Relaxed structures: amorphous SiO2/HfO2 with an oxide layer of 50% Cs and 50% Zr

Each slab has the added oxide between SiO2 below and HfO2 above. Learned potentials melted, quenched and relaxed it. DFT then relaxed only its middle, for up to 12 steps.

A slab (Cs4Hf24O106Si24Zr4), relaxed in r2SCAN:
162
Lattice="10.5 0 0 0 10.5 0 0 0 30" pbc="T T F"
O 4.016 4.548 5.428
O 1.372 5.433 5.548
O 9.2 5.596 5.5
O 5.059 8.904 5.509
O 6.581 5.103 5.634
O 3.246 7.139 5.608
O 7.426 7.683 5.674
O 7.062 10.428 5.746
O 5.934 2.507 5.792
O 8.515 2.015 5.895
O 2.529 9.743 5.887
Si 2.9 5.617 6.016
O 0.161 3.307 6.068
Si 5.436 4.038 6.1
Si 7.759 6.128 6.083
O 0.315 0.647 6.198
Si 0.003 4.905 6.221
Si 3.629 8.592 6.18
Si 6.535 8.962 6.175
Si 7.073 1.446 6.326
Si 9.963 1.967 6.598
Si 1.467 10.311 6.971
O 2.956 5.472 7.641
O 5.168 4.098 7.715
O 7.894 6.068 7.694
O 0.84 8.974 7.69
O 10.377 5.223 7.82
O 3.792 8.636 7.816
O 6.391 8.9 7.814
O 7.075 1.338 7.944
O 2.117 0.875 8.045
O 9.82 1.981 8.218
O 5.305 6.587 8.175
Si 4.356 5.309 8.439
O 4.625 1.343 8.524
O 9.049 9.941 8.527
Si 5.158 8.145 8.557
Si 8.526 0.978 8.745
Si 9.157 5.873 8.673
Si 10.237 8.876 8.904
O 9.677 7.358 9.124
Si 3.148 1.199 9.201
O 6.34 3.31 9.808
Si 5.126 2.205 9.908
O 8.61 4.95 9.88
O 3.439 2.637 9.995
O 4.148 5.276 10.034
O 5.12 8.426 10.134
O 8.242 1.167 10.29
O 0.474 9.311 10.271
O 2.79 0.14 10.351
Si 7.409 4.169 10.694
Cs 1.092 3.986 11.1
Si 1.816 9.613 11.124
O 5.416 1.348 11.21
O 2.725 8.277 11.293
O 6.465 5.243 11.45
Si 4.837 5.372 11.519
Si 4.333 8.302 11.567
O 8.259 3.279 11.734
Si 8.482 1.655 11.82
O 10.009 1.322 12.207
O 4.628 6.824 12.173
O 4.086 4.227 12.332
O 4.814 9.391 12.633
O 1.47 10.186 12.575
O 7.521 1.02 12.906
Si 10.48 0.061 13.236
Zr 5.591 0.708 13.183
O 9.586 9.287 13.361
Si 3.738 3.612 13.828
O 4.38 2.129 13.886
O 2.125 3.515 13.95
Cs 7.157 7.658 14.212
O 0.345 0.863 14.589
O 4.378 4.69 14.831
Cs 0.401 7.286 15.036
O 6.12 0.13 15.106
Zr 0.653 2.759 15.151
O 9.879 4.263 15.222
O 6.918 4.915 15.636
Cs 3.052 10.404 15.807
Si 5.354 4.886 16.143
Zr 7.374 0.301 16.628
O 8.449 2.091 16.7
O 1.567 2.403 16.74
Hf 8.548 4.528 16.684
O 5.03 6.367 16.735
O 8.514 9.229 16.675
O 5.15 3.544 17.029
O 9.117 6.38 17.11
O 6.503 9.22 18.21
Hf 8.406 7.907 18.293
O 3.336 1.175 18.437
O 6.69 1.29 18.415
O 10.109 3.779 18.363
O 7.372 4.034 18.39
O 3.226 8.94 18.444
O 3.101 6.417 18.476
Zr 4.941 7.443 18.527
O 10.427 8.66 18.535
O 10.261 1.137 18.572
O 6.823 6.708 18.626
Hf 4.884 2.497 18.724
O 3.138 3.652 18.682
Hf 1.543 2.282 18.773
Hf 8.566 2.304 18.826
Hf 1.644 7.738 18.973
Hf 3.202 5.05 20.018
Hf 6.916 5.178 19.997
O 8.758 6.18 19.987
Hf 6.662 10.243 20.016
Hf 10.215 10.213 20.015
Hf 3.368 10.284 20.028
Hf 10.204 4.865 20.088
O 1.309 6.116 20.118
O 4.982 6.099 20.098
O 1.557 0.777 20.215
O 8.451 0.843 20.259
O 5.023 0.93 20.29
O 8.439 8.87 20.25
O 5.171 3.635 20.366
O 5.028 8.84 20.436
O 1.409 3.539 20.483
O 8.549 3.575 20.541
O 1.612 8.831 20.562
O 3.275 4.727 22.136
O 6.777 4.728 22.135
O 10.276 4.727 22.134
O 3.274 9.979 22.148
O 6.777 9.978 22.145
O 10.274 9.979 22.15
O 3.276 2.198 22.335
O 6.773 2.199 22.336
O 10.274 2.2 22.336
O 3.275 7.453 22.34
O 6.774 7.452 22.339
O 10.275 7.452 22.34
Hf 1.525 3.313 22.617
Hf 5.025 3.312 22.619
Hf 8.524 3.314 22.617
Hf 1.525 8.566 22.632
Hf 5.026 8.565 22.63
Hf 8.525 8.566 22.631
Hf 3.275 0.729 23.73
Hf 6.774 0.727 23.729
Hf 10.273 0.731 23.731
Hf 3.275 5.974 23.722
Hf 6.774 5.975 23.722
Hf 10.274 5.973 23.722
O 1.525 1.875 24.146
O 5.023 1.873 24.15
O 8.523 1.875 24.148
O 1.524 4.679 24.092
O 5.026 4.678 24.092
O 8.527 4.68 24.092
O 1.526 9.933 24.107
O 5.029 9.931 24.104
O 8.523 9.932 24.106
O 1.525 7.119 24.151
O 5.023 7.119 24.152
O 8.523 7.119 24.15

A slab (Cs4Hf24O106Si24Zr4), relaxed in r2SCAN:
162
Lattice="10.5 0 0 0 10.5 0 0 0 30" pbc="T T F"
O 6.726 3.791 5.329
O 4.233 2.712 5.399
O 1.91 1.123 5.789
O 9.252 4.657 5.825
Si 5.255 3.833 6.014
O 4.84 5.424 5.993
O 0.233 6.815 6.142
O 0.331 9.541 6.164
Si 3.357 1.663 6.315
Si 7.985 3.82 6.357
O 4.16 0.255 6.543
O 8.543 8.26 6.618
O 8.288 2.269 6.676
Si 10.364 5.351 6.781
Si 10.164 8.204 6.777
Si 1.011 0.326 6.89
O 1.026 4.237 6.924
O 6.202 9.382 7.017
O 4.175 7.852 7.149
Si 4.406 6.244 7.359
Si 4.647 9.438 7.396
O 10.489 1.35 7.595
O 2.946 2.609 7.596
O 5.408 3.419 7.611
O 7.623 4.59 7.747
O 3.037 5.492 7.75
Si 7.622 9.087 7.671
Si 8.918 1.454 7.914
Si 2.288 4.052 7.925
O 8.337 10.475 8.008
O 1.908 10.267 8.114
O 9.9 5.67 8.313
O 10.433 8.205 8.392
Si 6.268 4.406 8.6
O 5.475 5.844 8.567
O 4.267 9.809 8.937
O 7.386 8.302 9.056
O 8.599 2.178 9.311
O 1.541 3.582 9.345
Si 10.288 6.881 9.319
Si 2.904 0.063 9.399
O 3.118 1.586 9.914
O 6.362 3.542 9.928
O 1.186 6.367 10.04
O 3.447 4.537 10.39
Si 7.641 2.768 10.538
Si 2.64 3.078 10.453
O 9.335 7.354 10.504
Si 7.726 7.59 10.483
O 3.57 7.221 10.575
O 2.39 9.673 10.668
Si 2.581 5.93 10.817
O 7.098 6.141 10.788
O 7.052 1.53 11.426
Si 3.44 8.637 11.409
O 4.909 9.317 11.448
Cs 9.997 10.34 11.448
O 8.343 3.878 11.478
O 7.426 8.663 11.65
O 2.292 2.807 12.01
Si 7.594 5.264 12.146
O 2.416 5.722 12.4
O 4.493 1.536 12.514
Si 6.065 8.921 12.529
O 6.132 4.757 12.746
Si 6.078 1.318 12.752
O 2.961 8.289 12.893
O 8.501 5.991 13.166
Si 3.303 2.412 13.282
O 6.414 10.328 13.301
O 5.605 7.669 13.388
Zr 3.872 6.562 13.585
O 6.514 2.401 13.88
O 4.147 3.724 13.866
Cs 10.487 4.064 13.949
Si 5.785 3.865 14.073
O 2.436 1.734 14.407
Cs 1.027 9.045 14.972
O 3.17 6.559 15.289
O 6.146 4.554 15.436
Cs 7.624 0.391 16.152
O 1.772 3.88 16.24
O 8.977 4.166 16.519
Zr 2.304 1.844 16.605
O 0.735 0.656 16.688
O 3.984 0.704 16.684
Zr 7.429 5.617 16.714
O 0.698 7.061 16.787
O 6.301 7.232 16.781
Hf 2.135 5.679 16.855
Hf 9.948 3.825 18.223
O 3.729 5.581 18.158
O 8.852 6.053 18.201
O 8.959 1.983 18.291
O 3.533 2.507 18.331
O 3.85 9.007 18.308
O 9.127 9.178 18.307
O 0.998 2.372 18.449
O 6.404 5.269 18.415
Hf 4.824 0.415 18.489
O 6.138 2.154 18.477
Hf 5.204 7.56 18.503
O 6.313 9.384 18.46
O 1.004 5.387 18.578
O 1.139 9.171 18.606
Zr 10.385 0.417 18.684
Hf 10.355 7.522 18.667
Hf 4.987 3.845 18.927
O 8.792 3.97 19.864
O 3.507 0.446 19.975
Hf 7.63 2.082 19.952
Hf 2.296 2.297 20.043
Hf 7.767 5.746 20.023
Hf 2.565 9.056 19.974
Hf 7.735 9.235 19.956
Hf 2.409 5.626 20.081
O 3.644 7.296 20.095
O 8.854 0.402 20.201
O 6.337 7.375 20.229
O 8.888 7.461 20.255
O 1.034 0.567 20.413
O 3.645 3.986 20.375
O 1.098 7.352 20.397
O 6.327 0.455 20.46
O 6.318 3.872 20.491
O 1.104 3.907 20.562
O 2.234 2.179 22.117
O 7.484 2.181 22.116
O 2.231 5.669 22.118
O 7.483 5.671 22.118
O 2.23 9.17 22.114
O 7.479 9.175 22.112
O 4.956 2.171 22.317
O 10.205 2.173 22.31
O 4.954 5.669 22.317
O 10.204 5.672 22.314
O 4.951 9.167 22.31
O 10.203 9.173 22.305
Hf 0.817 0.422 22.596
Hf 6.065 0.419 22.598
Hf 0.82 3.922 22.6
Hf 6.071 3.921 22.604
Hf 0.817 7.421 22.597
Hf 6.066 7.419 22.6
Hf 3.482 2.168 23.704
Hf 8.732 2.171 23.7
Hf 3.48 5.666 23.705
Hf 8.732 5.671 23.703
Hf 3.479 9.165 23.701
Hf 8.731 9.171 23.696
O 2.183 0.423 24.07
O 4.624 0.413 24.123
O 7.435 0.425 24.07
O 9.876 0.419 24.121
O 2.187 3.921 24.078
O 4.63 3.917 24.13
O 7.438 3.924 24.079
O 9.879 3.92 24.124
O 2.183 7.418 24.073
O 4.625 7.419 24.128
O 7.435 7.426 24.071
O 9.876 7.425 24.122

A slab (Cs4Hf24O106Si24Zr4), relaxed in r2SCAN:
162
Lattice="10.5 0 0 0 10.5 0 0 0 30" pbc="T T F"
O 2.177 1.953 5.005
O 4.917 3.121 5.267
O 10.025 1.533 5.423
O 7.594 2.522 5.519
O 1.139 9.95 5.525
O 7.888 10.375 5.652
Si 1.027 1.058 5.783
Si 3.613 2.255 5.778
O 4.228 0.771 5.952
O 7.317 7.693 6.049
Si 8.544 1.323 6.068
Si 6.32 3.353 6.104
O 6.665 4.953 6.111
O 0.892 7.412 6.264
O 9.104 5.886 6.385
O 3.289 8.769 6.403
O 0.946 4.78 6.606
Si 1.653 8.799 6.572
Si 7.544 6.204 6.692
Si 7.343 9.203 6.652
Si 0.102 6.146 6.913
Si 4.272 9.977 6.921
O 5.803 9.532 7.044
O 3.107 3.1 7.078
O 1.308 1.248 7.389
O 6.145 2.661 7.582
Si 2.081 4.221 7.613
O 8.712 1.345 7.712
O 8.376 9.32 7.932
O 3.034 5.487 7.969
O 1.35 9.315 8.114
O 3.615 0.023 8.306
O 7.179 6.339 8.271
Si 2.012 0.276 8.5
O 10.498 6.438 8.493
Si 8.544 0.18 8.836
O 5.253 4.454 8.955
Si 6.066 3.096 9.133
O 1.478 3.779 9.055
Si 4.114 5.528 9.175
O 4.902 6.955 9.362
O 7.068 0.272 9.546
O 7.529 3.363 9.698
Si 6.528 6.805 9.69
O 9.648 0.204 9.95
O 1.778 0.871 9.96
Si 10.273 6.223 10.065
O 5.438 2.088 10.246
O 9.135 5.123 10.197
O 7.312 8.088 10.327
Si 1.9 4.304 10.539
O 3.371 5.009 10.527
O 9.898 7.635 10.743
Si 8.592 3.741 10.841
Si 6.375 0.88 10.88
O 1.008 5.611 10.926
O 9.594 2.523 11.023
O 6.449 5.82 11.008
Si 9.293 0.836 11.444
Si 8.533 8.197 11.444
Si 1.669 1.432 11.479
O 1.816 3.057 11.536
O 5.341 10.457 11.733
O 7.674 1.268 11.806
O 8.859 9.635 12.074
O 0.303 0.848 12.193
O 2.901 0.813 12.281
O 8.05 4.273 12.308
Si 7.224 5.674 12.446
Cs 4.043 7.361 12.36
O 8.15 7.046 12.585
Si 4.324 0.397 12.971
Cs 0.983 9.037 13.632
O 6.313 5.572 13.752
O 4.974 1.46 13.965
O 3.915 9.716 14.006
O 3.456 5.665 14.591
Cs 7.791 1.984 15.156
Hf 5.281 5.445 15.536
Cs 9.04 6.339 15.681
Zr 4.296 0.465 15.765
O 1.519 3.71 15.902
Hf 2.141 5.588 16.062
O 1.315 7.483 16.062
O 2.104 0.38 16.245
O 4.204 2.554 16.212
O 6.139 10.24 16.207
O 6.253 6.961 16.356
O 6.326 4.338 16.842
O 3.995 8.951 16.81
O 3.863 5.699 17.025
Hf 2.145 2.347 17.207
Hf 2.124 8.94 17.254
Zr 5.958 8.709 17.443
O 3.845 1.031 18.001
O 6.874 1.727 18.087
Zr 5.211 2.839 18.055
O 1.39 5.175 18.172
O 0.401 2.395 18.376
O 8.793 5.014 18.515
O 7.737 7.777 18.471
O 3.2 3.479 18.56
Zr 6.895 5.792 18.558
O 2.347 7.467 18.677
O 5.151 7.16 18.849
Hf 3.475 5.502 18.971
O 1.615 9.985 18.954
O 5.371 4.613 19.243
O 5.56 9.802 19.215
Hf 10.47 4.397 19.268
O 8.822 10.124 19.292
Hf 0.024 0.767 19.789
Hf 7.182 0.756 19.765
Hf 3.582 0.517 19.907
O 5.245 1.882 20.094
O 8.863 2.09 20.086
O 1.921 1.656 20.264
Hf 8.618 8.167 20.373
Hf 1.726 7.992 20.506
O 0.252 6.167 20.559
O 7.141 6.436 20.614
Hf 5.321 8.133 20.591
O 0.003 8.951 20.731
O 3.486 6.421 20.767
O 3.507 9.13 20.772
O 7.075 9.128 21.046
O 0.127 3.728 21.35
O 3.574 3.765 21.556
O 7.095 3.77 21.596
O 0.01 1.185 21.827
O 7.106 1.279 21.838
O 3.663 1.254 21.898
Hf 1.91 2.701 22.038
Hf 8.79 2.726 22.045
Hf 5.345 2.769 22.029
O 1.826 7.171 22.428
O 5.328 7.171 22.422
O 8.84 7.167 22.427
Hf 0.098 5.634 22.626
Hf 3.598 5.637 22.625
Hf 7.102 5.635 22.624
O 1.847 4.648 23.123
O 8.846 4.644 23.132
O 5.348 4.651 23.122
O 1.831 9.742 23.104
O 5.336 9.743 23.093
O 8.831 9.738 23.107
Hf 3.578 0.343 23.641
Hf 0.077 0.34 23.652
Hf 7.079 0.342 23.653
O 1.837 1.678 23.807
O 5.335 1.678 23.809
O 8.838 1.674 23.825
Hf 1.833 8.074 24.233
Hf 5.334 8.079 24.228
Hf 8.837 8.07 24.234
O 0.088 6.819 24.371
O 3.587 6.823 24.365
O 7.088 6.825 24.362
O 3.59 9.265 24.945
O 0.083 9.26 24.953
O 7.077 9.263 24.953

A slab (Cs4Hf24O106Si24Zr4), relaxed in r2SCAN:
162
Lattice="10.5 0 0 0 10.5 0 0 0 30" pbc="T T F"
O 7.251 0.693 5.376
O 0.292 7.362 5.407
O 4.544 0.043 5.46
O 1.915 9.595 5.531
O 9.718 9.804 5.492
O 3.735 7.748 5.601
O 5.562 2.706 5.849
O 0.119 4.393 5.824
Si 5.759 1.071 6.013
Si 0.486 8.895 5.976
Si 3.477 9.357 5.982
Si 8.717 0.44 6.108
O 9.642 1.796 6.106
O 4.323 5.068 6.106
Si 0.344 5.976 6.303
Si 3.5 6.407 6.563
Si 5.507 4.121 6.721
Si 10.071 3.192 6.819
O 1.92 6.02 6.781
O 6.832 5.11 6.853
O 9.479 6.137 7.233
O 5.866 0.78 7.609
O 8.721 3.647 7.583
O 0.529 8.757 7.61
O 3.595 9.379 7.61
O 8.28 10.356 7.579
Si 8.234 5.179 7.72
O 0.654 3.058 8.035
O 4.152 6.838 7.99
O 6.113 8.684 7.996
O 5.189 3.599 8.229
Si 6.819 10.139 8.262
Si 4.563 8.34 8.414
O 0.574 0.648 8.606
Si 0.458 9.596 8.982
O 8.32 5.282 9.345
Si 0.555 2.152 9.351
Si 5.687 3.644 9.746
O 9.636 9.022 9.836
O 4.322 8.68 9.943
O 6.906 10.261 9.854
O 7.196 3.095 9.963
O 1.636 9.256 10.048
O 9.741 2.792 10.107
Si 8.55 3.913 10.272
O 5.512 5.164 10.258
O 1.804 2.295 10.361
O 4.841 2.628 10.632
Si 9.313 8.536 11.375
Si 4.302 8.495 11.533
Si 6.858 10.115 11.454
O 8.654 7.09 11.65
Si 1.511 9.438 11.673
O 3.689 0.83 11.753
Si 2.251 1.629 11.799
O 8.679 4.497 11.783
Si 5.142 5.584 11.783
O 4.342 6.95 11.858
O 1.138 0.472 11.996
O 6.486 1.058 12.037
Si 5.028 1.737 11.961
O 5.683 9.162 12.048
O 8.296 9.648 11.998
O 0.238 8.553 12.18
O 4.042 4.569 12.312
O 2.906 8.896 12.26
O 6.511 5.728 12.592
Si 8.123 5.834 12.625
O 2.383 2.794 12.894
Cs 1.045 5.777 13.25
O 4.941 2.457 13.393
Si 3.721 3.54 13.536
O 8.624 5.878 14.111
Cs 8.33 2.402 14.571
O 1.82 0.368 14.817
O 3.673 4.354 14.838
O 1.028 3.532 15.276
Cs 9.191 9.157 15.79
Cs 4.239 9.344 15.78
Zr 1.375 1.687 16.069
O 6.247 4.399 16.134
Zr 7.941 5.573 16.311
O 9.261 4.102 16.535
O 9.97 1.268 16.673
O 6.726 7.18 16.666
O 3.23 2.414 16.798
Zr 4.346 4.311 16.792
Hf 0.62 4.778 16.803
O 9.968 6.554 16.769
O 2.735 5.684 16.935
O 0.924 3.204 18.172
O 1.514 0.587 18.321
O 4.782 5.647 18.447
O 1.203 8.217 18.414
O 4.542 8.175 18.436
O 7.987 0.466 18.516
O 4.899 3.099 18.498
O 8.023 5.685 18.465
O 4.758 0.512 18.559
Zr 9.728 1.822 18.596
O 8.024 2.974 18.574
O 8.258 8.243 18.556
O 1.024 5.701 18.73
Hf 6.413 7.15 18.666
Hf 3.116 1.768 18.771
Hf 2.871 6.941 18.755
Hf 9.937 7.111 18.854
Hf 6.447 1.788 19.059
Hf 1.235 9.702 19.94
Hf 8.209 9.643 20.044
O 2.893 3.288 20.089
Hf 1.088 4.288 20.118
Hf 8.131 4.412 20.078
Hf 4.747 4.456 20.116
Hf 4.616 9.575 20.055
O 9.887 3.265 20.249
O 6.396 8.572 20.174
O 9.973 0.575 20.299
O 2.878 8.501 20.27
O 10.02 8.581 20.296
O 2.962 0.544 20.498
O 6.413 3.249 20.495
O 2.999 5.804 20.454
O 6.396 5.824 20.474
O 9.787 5.82 20.505
O 6.429 0.535 20.588
O 1.172 4.668 22.173
O 4.671 4.665 22.171
O 8.169 4.668 22.174
O 1.173 9.918 22.17
O 4.67 9.915 22.172
O 8.169 9.918 22.169
O 1.172 1.944 22.366
O 4.67 1.941 22.366
O 8.17 1.944 22.365
O 1.17 7.193 22.364
O 4.67 7.19 22.366
O 8.17 7.192 22.365
Hf 2.92 0.827 22.657
Hf 6.42 0.827 22.656
Hf 9.92 0.83 22.653
Hf 2.919 6.077 22.654
Hf 6.419 6.077 22.657
Hf 9.919 6.078 22.657
Hf 1.172 3.413 23.757
Hf 4.671 3.412 23.755
Hf 8.171 3.413 23.756
Hf 1.171 8.663 23.753
Hf 4.671 8.661 23.755
Hf 8.171 8.663 23.753
O 2.921 4.704 24.128
O 6.418 4.704 24.129
O 9.92 4.706 24.13
O 2.92 9.954 24.129
O 6.421 9.954 24.128
O 9.92 9.956 24.122
O 2.921 2.263 24.183
O 6.421 2.263 24.182
O 9.92 2.265 24.181
O 2.919 7.512 24.179
O 6.421 7.513 24.182
O 9.92 7.516 24.181

A slab (Cs4Hf24O106Si24Zr4), relaxed in r2SCAN:
162
Lattice="10.5 0 0 0 10.5 0 0 0 30" pbc="T T F"
O 6.674 5.241 5.329
O 9.338 4.465 5.47
O 5.724 2.921 5.573
O 8.583 6.984 5.559
O 5.652 0.36 5.703
O 0.932 2.723 5.846
O 3.814 4.537 5.784
O 0.122 8.522 5.801
O 7.84 9.416 5.797
O 5.369 8.294 5.949
O 1.144 0.239 6.044
Si 5.435 4.437 6.028
Si 8.158 5.497 5.959
O 3.397 1.702 6.136
O 3.029 6.829 6.165
Si 9.041 8.372 6.215
Si 5.002 1.686 6.319
Si 0.051 3.935 6.423
Si 6.322 9.556 6.363
Si 1.845 1.586 6.546
O 1.177 5.092 6.646
Si 1.333 9.261 6.647
Si 2.759 5.348 6.747
O 2.973 9.179 6.69
Si 4.019 7.942 6.781
O 5.596 4.886 7.59
O 8.157 5.403 7.586
O 9.838 3.473 7.818
O 8.956 8.503 7.837
O 5.412 1.902 7.864
O 6.14 9.698 7.981
O 1.737 1.59 8.166
O 4.577 7.365 8.217
O 0.969 8.95 8.204
O 3.217 5.222 8.329
Si 8.679 4.283 8.636
Si 4.744 5.787 8.643
Si 9.995 9.21 8.849
O 9.903 0.354 8.899
O 7.448 3.324 9.095
Si 6.284 2.198 9.199
Si 0.658 1.33 9.391
Si 6.429 9.848 9.576
O 7.029 0.848 9.693
O 9.182 5.207 9.844
O 0.068 2.683 10.122
O 5.132 2.663 10.227
O 5.173 5.611 10.175
O 7.43 8.742 10.239
O 9.971 8.558 10.318
O 5.082 9.786 10.466
O 1.424 0.546 10.571
Si 8.646 8.424 11.282
Si 8.735 5.341 11.385
Cs 2.195 7.606 11.449
O 7.255 4.765 11.616
Si 10.104 2.849 11.685
Si 5.702 5.22 11.692
Si 4.609 2.473 11.751
O 8.746 6.888 11.844
O 8.819 1.958 12.044
O 3.036 2.195 11.966
Si 4.804 10.182 12.045
Si 1.972 0.855 12.113
O 9.854 4.42 12.137
O 3.217 10.23 12.184
O 5.401 1.179 12.357
O 4.887 3.972 12.361
O 8.721 9.386 12.54
O 0.732 2.146 12.622
O 5.567 6.532 12.57
O 5.352 9.026 12.991
O 1.042 10.371 13.122
Zr 9.675 0.538 13.232
Si 5.119 7.597 13.759
O 3.635 7.194 14.261
Cs 2.461 4.062 14.715
O 9.38 0.88 15.094
O 5.99 7.541 15.093
O 6.358 0.176 15.472
Cs 8.523 6.647 15.451
O 5.249 5.14 16.066
O 4.291 2.099 16.305
Hf 7.962 0.5 16.436
Hf 4.31 7.035 16.368
O 3.933 9.041 16.521
Cs 1.079 9.174 16.549
Zr 4.888 0.185 16.838
O 2.607 6.118 16.861
O 8.558 9.191 16.945
O 7.312 2.409 17.025
Zr 5.461 3.536 17.035
O 6.501 10.47 18.208
O 4.444 6.987 18.48
O 4.172 3.851 18.631
O 9.009 0.74 18.659
O 4.141 0.825 18.71
O 1.642 3.972 18.729
O 6.71 4.307 18.67
O 6.915 7.463 18.708
O 1.364 0.754 18.76
O 9.277 4.185 18.793
O 9.401 7.339 18.785
Hf 2.692 5.927 18.886
Hf 8.14 9.098 18.898
Zr 8.031 2.558 18.967
O 1.738 7.713 19.096
Hf 2.694 2.252 19.209
Hf 8.006 5.839 19.288
Hf 5.411 0.361 20.217
Hf 0.02 0.756 20.174
O 6.506 2.232 20.206
Hf 5.403 7.564 20.213
Hf 0.264 4.063 20.276
Hf 5.349 4.099 20.31
Hf 0.241 7.428 20.283
O 1.339 5.722 20.531
O 6.749 9.297 20.453
O 9.699 9.335 20.506
O 1.319 2.334 20.706
O 9.297 2.366 20.69
O 4.037 5.758 20.67
O 6.587 5.821 20.687
O 4.204 9.242 20.714
O 4.03 2.37 20.778
O 9.341 5.792 20.808
O 5.258 0.543 22.393
O 0.009 0.552 22.397
O 5.252 4.047 22.388
O 0.003 4.061 22.394
O 5.259 7.542 22.396
O 0.011 7.566 22.405
O 2.728 0.55 22.59
O 7.978 0.551 22.593
O 2.723 4.05 22.581
O 7.975 4.056 22.588
O 2.729 7.553 22.593
O 7.981 7.555 22.6
Hf 3.839 2.301 22.87
Hf 9.088 2.305 22.874
Hf 3.843 5.799 22.871
Hf 9.093 5.805 22.884
Hf 3.844 9.3 22.876
Hf 9.097 9.305 22.888
Hf 6.504 0.548 23.981
Hf 1.255 0.554 23.982
Hf 6.5 4.049 23.976
Hf 1.255 4.053 23.977
Hf 6.506 7.547 23.984
Hf 1.26 7.555 23.988
O 5.203 2.3 24.347
O 10.454 2.312 24.348
O 5.207 5.792 24.35
O 2.398 2.304 24.4
O 7.645 2.301 24.399
O 2.405 5.799 24.399
O 7.65 5.798 24.409
O 10.462 5.809 24.358
O 2.404 9.305 24.405
O 5.209 9.296 24.354
O 7.65 9.301 24.411
O 10.46 9.313 24.369

A slab (Cs4Hf24O106Si24Zr4), relaxed in r2SCAN:
162
Lattice="10.5 0 0 0 10.5 0 0 0 30" pbc="T T F"
O 9.456 5.36 5.415
O 6.75 5.894 5.436
O 4.896 7.964 5.41
O 4.37 0.25 5.711
O 0.571 7.324 5.711
O 1.628 4.806 5.797
O 2.514 9.02 5.812
O 4.18 5.397 5.869
Si 5.356 6.507 6.029
Si 0.357 5.767 6.15
Si 4.083 9.208 6.135
O 6.089 2.103 6.177
O 3.513 2.834 6.156
Si 8.049 5.33 6.241
O 0.042 10.028 6.165
Si 1.043 8.726 6.371
Si 4.574 1.642 6.529
Si 3.06 4.377 6.469
O 7.927 3.803 6.75
O 8.487 1.21 6.947
Si 7.349 2.369 7.158
Si 9.803 0.37 7.369
O 8.207 6.273 7.562
O 5.62 6.753 7.612
O 4.476 9.098 7.716
O 0.142 5.611 7.771
O 1.114 8.47 7.963
O 4.504 1.344 8.133
O 0.369 1.413 8.073
O 2.906 4.525 8.093
Si 4.758 7.742 8.55
O 9.441 9.755 8.498
O 6.78 2.412 8.694
Si 9.351 6.058 8.676
O 3.315 7.041 8.716
Si 0.017 8.71 9.121
Si 5.492 1.647 9.339
Si 2.998 5.576 9.35
O 9.537 7.475 9.385
Si 10.472 1.878 9.576
O 9.024 1.893 10.033
O 9.458 5.111 10.003
O 1.564 5.351 10.031
O 5.254 7.84 10.096
O 5.728 0.332 10.273
O 1.18 2.264 10.533
O 4.833 2.519 10.543
O 0.748 9.052 10.525
O 4.096 5.548 10.568
Si 0.29 5.398 10.986
Cs 6.878 4.453 11.199
Si 4.4 7.045 11.34
O 2.887 7.705 11.475
Si 5.192 1.233 11.611
O 0.342 6.792 11.775
Si 1.345 8.126 11.812
Cs 8.117 9.85 11.935
Si 0.866 2.696 12.124
O 0.266 4.21 12.069
O 3.764 0.686 12.193
O 6.354 1.555 12.578
O 5.292 6.89 12.64
O 10.33 1.735 12.836
O 2.313 2.782 12.875
O 1.098 8.794 13.217
Si 3.052 1.437 13.456
O 1.883 0.601 14.163
O 3.515 7.988 14.375
O 4.227 1.668 14.535
Cs 6.79 3.43 14.553
Hf 10.326 0.908 14.724
O 8.418 0.497 14.808
Cs 1.214 5.209 14.992
Zr 5.196 7.251 15.067
Zr 2.169 9.173 15.072
O 5.754 9.79 15.149
O 4.325 5.445 15.469
O 7.103 6.368 15.454
Si 4.744 0.528 15.626
O 10.384 2.412 15.868
O 0.18 9.727 15.861
O 3.43 10.349 16.233
O 9.593 6.727 16.409
Zr 7.368 10.391 16.364
O 5.836 1.391 16.489
O 8.656 4.352 16.558
Si 8.193 5.915 16.569
O 1.86 7.987 16.675
O 2.985 3.603 16.936
Si 4.218 4.659 16.869
O 4.911 7.766 16.994
O 8.057 8.736 17.167
O 5.597 3.932 17.286
Hf 10.299 8.318 17.329
Zr 9.605 2.887 17.683
O 8.107 1.27 17.873
O 3.842 5.732 18.104
O 7.535 6.213 18.088
O 0.781 1.5 18.334
Hf 6.219 2.386 18.437
Hf 2.984 7.751 18.39
O 6.187 10.131 18.388
O 0.542 4.068 18.498
Hf 6.393 8.035 18.541
O 4.252 1.705 18.584
Hf 2.406 2.634 18.601
O 0.931 7.09 18.662
O 9.933 9.515 18.941
O 8.11 3.467 19.02
O 2.412 9.572 19.104
O 4.601 8.522 19.485
Hf 4.332 0.013 19.777
Hf 0.791 0.156 19.838
Hf 0.925 5.503 19.834
Hf 7.96 10.481 19.77
O 5.845 3.847 19.924
Hf 7.681 5.173 19.884
O 7.641 8.612 19.933
O 2.644 4.021 19.993
Hf 4.357 5.124 20.007
O 6.192 1.134 20.325
O 9.521 5.98 20.333
O 6.032 6.433 20.255
O 2.727 6.596 20.334
O 9.562 1.147 20.428
O 2.572 1.241 20.378
O 0.837 0.009 22.01
O 4.347 0.009 22.011
O 7.838 0.008 22.014
O 0.837 5.26 22.01
O 4.344 5.26 22.012
O 7.838 5.257 22.014
O 0.836 2.533 22.203
O 4.339 2.534 22.205
O 7.836 2.533 22.21
O 0.839 7.784 22.202
O 4.341 7.784 22.206
O 7.839 7.783 22.208
Hf 2.589 1.42 22.494
Hf 6.088 1.417 22.499
Hf 9.586 1.418 22.497
Hf 2.589 6.67 22.494
Hf 6.09 6.668 22.498
Hf 9.588 6.669 22.496
Hf 0.838 4.004 23.592
Hf 4.339 4.004 23.594
Hf 7.837 4.003 23.597
Hf 0.84 9.254 23.593
Hf 4.342 9.254 23.595
Hf 7.84 9.253 23.597
O 2.59 0.046 23.963
O 6.089 0.044 23.973
O 9.589 0.046 23.969
O 2.586 2.856 24.018
O 6.085 2.853 24.024
O 9.589 2.856 24.021
O 2.587 5.296 23.964
O 6.088 5.294 23.971
O 9.587 5.296 23.968
O 2.589 8.106 24.019
O 6.09 8.103 24.023
O 9.591 8.105 24.02
